Relaxed surfaces of B6As (R-3m)

Miller indices refer to the conventional cell with roughly a = 6.1 Å, c = 11.9 Å. A slab's termination, or an adsorbate's site, needn't be the most stable one. Unless it was free, the lattice is the bulk crystal's, which may come from another functional.

A (0001) slab (6 As and 36 B atoms), relaxed in r2SCAN+rVV10:
42
Lattice="6.1268 0 0 -3.0634 5.3059 0 0 0 24.6129" pbc="T T F"
B 0.792 0.457 7.122
B 5.335 0.457 7.122
B 3.063 4.392 7.122
As 0 3.537 7.206
B 0 1.697 8.026
B -1.594 4.458 8.026
B 1.594 4.458 8.026
B 1.415 0.817 8.681
B 4.712 0.817 8.681
B 3.063 3.672 8.681
As 3.063 1.769 9.174
B 0 1.096 9.742
B -2.114 4.758 9.742
B 2.114 4.758 9.742
B 0 2.444 10.894
B -0.947 4.084 10.894
B 0.947 4.084 10.894
As 3.063 1.769 11.546
B -1.381 2.74 11.976
B 1.381 2.74 11.976
B 0 5.131 11.976
B 0 1.943 12.637
B -1.381 4.334 12.637
B 1.381 4.334 12.637
As 0 0 13.067
B -0.947 2.991 13.719
B 0.947 2.991 13.719
B 0 4.631 13.719
B 3.063 0.673 14.871
B 2.114 2.317 14.871
B 4.012 2.317 14.871
As 0 0 15.439
B 1.649 0.952 15.931
B 4.478 0.952 15.931
B 3.063 3.402 15.931
B 3.063 0.072 16.587
B 1.594 2.617 16.587
B 4.533 2.617 16.587
As 0 3.537 17.407
B 2.272 1.312 17.491
B 3.855 1.312 17.491
B 3.063 2.683 17.491

A (0001) slab (10 As and 60 B atoms), relaxed in r2SCAN+rVV10 with the first 28 atoms held:
70
Lattice="6.1268 0 0 -3.0634 5.3059 0 0 0 32.5302" pbc="T T F"
B 0 1.941 12.638
B -1.382 4.335 12.638
B 1.382 4.335 12.638
As 0 0 13.093
B -0.949 2.989 13.714
B 0.949 2.989 13.714
B 0 4.633 13.714
B 3.063 0.673 14.857
B 2.115 2.316 14.857
B 4.012 2.316 14.857
As 0 0 15.478
B 1.681 0.971 15.933
B 4.446 0.971 15.933
B 3.063 3.365 15.933
B 3.063 0.173 16.597
B 1.681 2.567 16.597
B 4.446 2.567 16.597
As 0 3.537 17.052
B 2.115 1.221 17.673
B 4.012 1.221 17.673
B 3.063 2.864 17.673
B 0.949 0.548 18.816
B 5.178 0.548 18.816
B 3.063 4.21 18.816
As 0 3.537 19.437
B 0 1.596 19.892
B -1.681 4.508 19.892
B 1.681 4.508 19.892
B 0.792 0.457 7.122
B 5.335 0.457 7.122
B 3.063 4.392 7.122
As 0 3.537 7.206
B 0 1.696 8.026
B -1.594 4.458 8.026
B 1.594 4.458 8.026
B 1.415 0.817 8.681
B 4.712 0.817 8.681
B 3.063 3.673 8.681
As 3.063 1.769 9.173
B 0 1.096 9.742
B -2.115 4.758 9.742
B 2.115 4.758 9.742
B 0 2.443 10.894
B -0.948 4.084 10.894
B 0.948 4.084 10.894
As 3.063 1.769 11.543
B -1.381 2.74 11.976
B 1.381 2.74 11.976
B 0 5.131 11.976
B 1.381 0.797 20.554
B 4.746 0.797 20.554
B 3.063 3.712 20.554
As 3.063 1.769 20.987
B 0 1.094 21.636
B -2.116 4.759 21.636
B 2.116 4.759 21.636
B 0 2.442 22.788
B -0.949 4.085 22.788
B 0.949 4.085 22.788
As 3.063 1.769 23.357
B -1.415 2.721 23.849
B 1.415 2.721 23.849
B 0 5.171 23.849
B 0 1.841 24.504
B -1.469 4.385 24.504
B 1.469 4.385 24.504
As 0 0 25.324
B -0.792 3.08 25.408
B 0.792 3.08 25.408
B 0 4.451 25.408
